Relaxed structures: Pnnm CrB4(101) on F-43m ZnS(100)

1 cell of CrB4(101) on 2 of ZnS(100), with [10-1] along [001]; the film is strained by −1.5% and −2.3% in the plane and +0.9% along its normal. The learned potential PET-MAD placed the film on the substrate, for up to three pairs of terminations. DFT then relaxed up to 6 Å on each side of the interface, with the rest of the substrate held and the rest of the film rigid, and the same atoms of each slab alone.

The interface (40 B, 10 Cr, 14 S and 14 Zn atoms), relaxed in r2SCAN+rVV10:
78
Lattice="3.7975 3.7975 0 -3.7975 3.7975 0 0 0 44.8" pbc="T T F"
S -0.004 1.899 7.201
Zn -0.004 0.452 8.81
Zn -0.002 3.349 8.809
S -1.901 3.801 10.072
S 1.893 3.801 10.074
Zn -1.876 5.699 11.426
Zn 1.87 5.699 11.428
S -0.003 1.899 12.754
S -0.003 5.697 12.783
Zn 0 0 14.109
Zn 0 3.797 14.109
S -1.899 3.798 15.452
S 1.899 3.797 15.452
Zn -1.899 1.899 16.794
Zn 1.899 1.899 16.794
S 0 1.899 18.137
S 0 5.696 18.137
Zn 0 0 19.48
Zn 0 3.797 19.48
S -1.901 3.82 20.778
S 1.901 3.788 20.852
Zn -1.854 1.966 22.122
Zn 1.835 1.846 22.192
S 0.031 5.647 23.4
S -0.049 1.916 23.583
Zn 3.411 3.643 24.825
Zn 0.483 3.896 24.987
S -1.89 3.975 25.42
B -2.334 5.054 26.852
B 0.043 6.408 26.989
B 0.997 5.058 27.134
B 0.112 2.199 27.291
Cr 1.975 3.212 27.447
Cr -1.814 3.181 27.594
B 0.131 0.349 27.825
B -0.894 5.135 27.878
B -1.251 1.341 27.959
B 0.122 3.777 28.014
B -2.771 3.629 29.36
B -1.383 6.047 29.357
B 1.036 3.238 29.53
B -1.788 2.238 29.554
Cr -0.825 4.199 29.942
Cr 2.975 4.194 29.93
B 1.123 1.361 30.322
B 0.138 6.142 30.322
B -0.25 2.353 30.49
B 1.134 4.769 30.488
B -1.758 4.645 31.801
B -0.376 7.055 31.798
B -0.763 3.269 31.978
B 2.047 4.255 31.979
Cr 0.193 1.417 32.373
Cr 0.192 5.215 32.372
B 2.136 2.377 32.768
B -2.647 3.366 32.767
B -1.654 1.989 32.945
B 0.765 3.375 32.947
B -3.172 4.273 34.239
B -0.751 5.648 34.242
B -0.747 1.469 34.411
B 0.243 4.278 34.41
Cr 1.206 2.433 34.791
Cr 1.206 6.231 34.789
B 3.145 3.392 35.199
B -1.631 4.372 35.198
B -0.653 2.988 35.382
B 1.762 4.372 35.382
B -2.187 5.269 36.764
B 0.247 6.632 36.767
B 1.237 5.261 36.95
B 0.238 2.463 36.955
Cr -1.607 3.409 37.144
Cr 2.185 3.416 37.143
B 0.285 0.571 37.476
B -0.654 5.309 37.478
B -1.034 1.517 37.666
B 0.295 3.991 37.666

The strained slab of Pnnm CrB4(101) alone (40 B and 10 Cr atoms), relaxed in r2SCAN+rVV10:
50
Lattice="3.7975 3.7975 0 -3.7975 3.7975 0 0 0 24" pbc="T T F"
B -2.394 5.095 6.633
B 0.063 6.435 6.633
B 0.093 2.233 6.862
B 0.999 5.125 6.862
Cr -1.842 3.199 7.199
Cr 1.964 3.189 7.199
B 0.109 0.363 7.405
B -0.871 5.141 7.404
B -1.25 1.349 7.587
B 0.115 3.782 7.587
B -2.765 3.654 8.985
B -1.378 6.064 8.985
B -1.775 2.272 9.172
B 1.038 3.257 9.172
Cr -0.82 4.215 9.584
Cr 2.981 4.212 9.585
B 1.128 1.376 9.944
B 0.143 6.159 9.943
B -0.243 2.371 10.11
B 1.137 4.788 10.11
B -1.755 4.659 11.429
B -0.373 7.07 11.426
B -0.76 3.283 11.606
B 2.05 4.27 11.607
Cr 0.196 1.431 12.001
Cr 0.195 5.23 12.001
B 2.139 2.392 12.396
B -2.644 3.381 12.395
B -1.651 2.003 12.573
B 0.768 3.39 12.575
B -3.169 4.287 13.868
B -0.748 5.663 13.871
B -0.744 1.483 14.04
B 0.246 4.292 14.038
Cr 1.209 2.448 14.419
Cr 1.209 6.245 14.417
B 3.148 3.407 14.827
B -1.628 4.387 14.826
B -0.65 3.003 15.011
B 1.765 4.386 15.01
B -2.184 5.283 16.392
B 0.25 6.646 16.395
B 0.242 2.478 16.584
B 1.24 5.275 16.578
Cr -1.604 3.423 16.772
Cr 2.188 3.43 16.772
B 0.288 0.585 17.104
B -0.651 5.323 17.106
B -1.031 1.532 17.294
B 0.298 4.005 17.294

The interface (40 B, 10 Cr, 14 S and 14 Zn atoms), relaxed in r2SCAN+rVV10:
78
Lattice="3.7975 3.7975 0 -3.7975 3.7975 0 0 0 43.2" pbc="T T F"
Zn 1.893 1.901 7.032
S -0.215 1.901 7.232
S 0.205 5.699 7.228
Zn -0.002 0.001 8.619
Zn -0.002 3.801 8.619
S -1.901 3.815 9.971
S 1.896 3.783 9.969
Zn -1.898 1.899 11.309
Zn 1.899 1.901 11.33
S 0 1.899 12.652
S 0 5.696 12.652
Zn 0 0 13.995
Zn 0 3.797 13.995
S -1.899 3.798 15.338
S 1.899 3.797 15.338
Zn -1.899 1.899 16.68
Zn 1.899 1.899 16.68
S 0 1.899 18.023
S 0 5.696 18.023
Zn 0.014 3.796 19.353
Zn 3.765 3.8 19.377
S -1.892 3.795 20.679
S 1.867 3.821 20.738
Zn -1.911 5.643 22.049
Zn -1.881 1.979 22.107
S 0.007 1.791 23.394
S -0.083 6.02 23.449
Zn 0.698 3.862 23.827
B 3.114 3.21 25.316
B 1.783 4.112 25.593
B -2.026 4.553 25.595
B -1.099 3.228 25.791
Cr -0.133 5.109 25.893
Cr -0.092 1.349 25.986
B 1.839 2.332 26.27
B -2.975 3.257 26.274
B 1.827 5.658 26.425
B 0.493 3.285 26.513
B 0.32 0.369 27.791
B -1.057 5.566 27.801
B -1.05 1.357 27.975
B -0.061 4.18 28.008
Cr 0.891 2.323 28.388
Cr 0.886 6.113 28.367
B 2.841 3.285 28.767
B -1.949 4.268 28.762
B -0.953 2.891 28.939
B 1.474 4.281 28.939
B 1.343 1.386 30.242
B -0.038 6.57 30.245
B -0.032 2.383 30.423
B 0.956 5.194 30.422
Cr -1.886 3.343 30.816
Cr 1.912 3.342 30.817
B 0.057 0.505 31.212
B -0.928 5.292 31.211
B -1.313 1.503 31.391
B 0.065 3.915 31.389
B 2.344 2.401 32.683
B -2.829 3.776 32.686
B -1.835 2.406 32.853
B 0.972 3.394 32.855
Cr -0.873 4.359 33.233
Cr 2.925 4.359 33.234
B 1.067 1.52 33.643
B 0.088 6.298 33.642
B -0.317 2.5 33.826
B 1.066 4.914 33.826
B 3.329 3.397 35.208
B -1.832 4.76 35.211
B -0.841 3.389 35.394
B 1.958 4.389 35.399
Cr 0.106 1.544 35.587
Cr 0.112 5.334 35.588
B 2.004 2.496 35.92
B -2.732 3.437 35.922
B -1.784 2.119 36.11
B 0.686 3.443 36.11
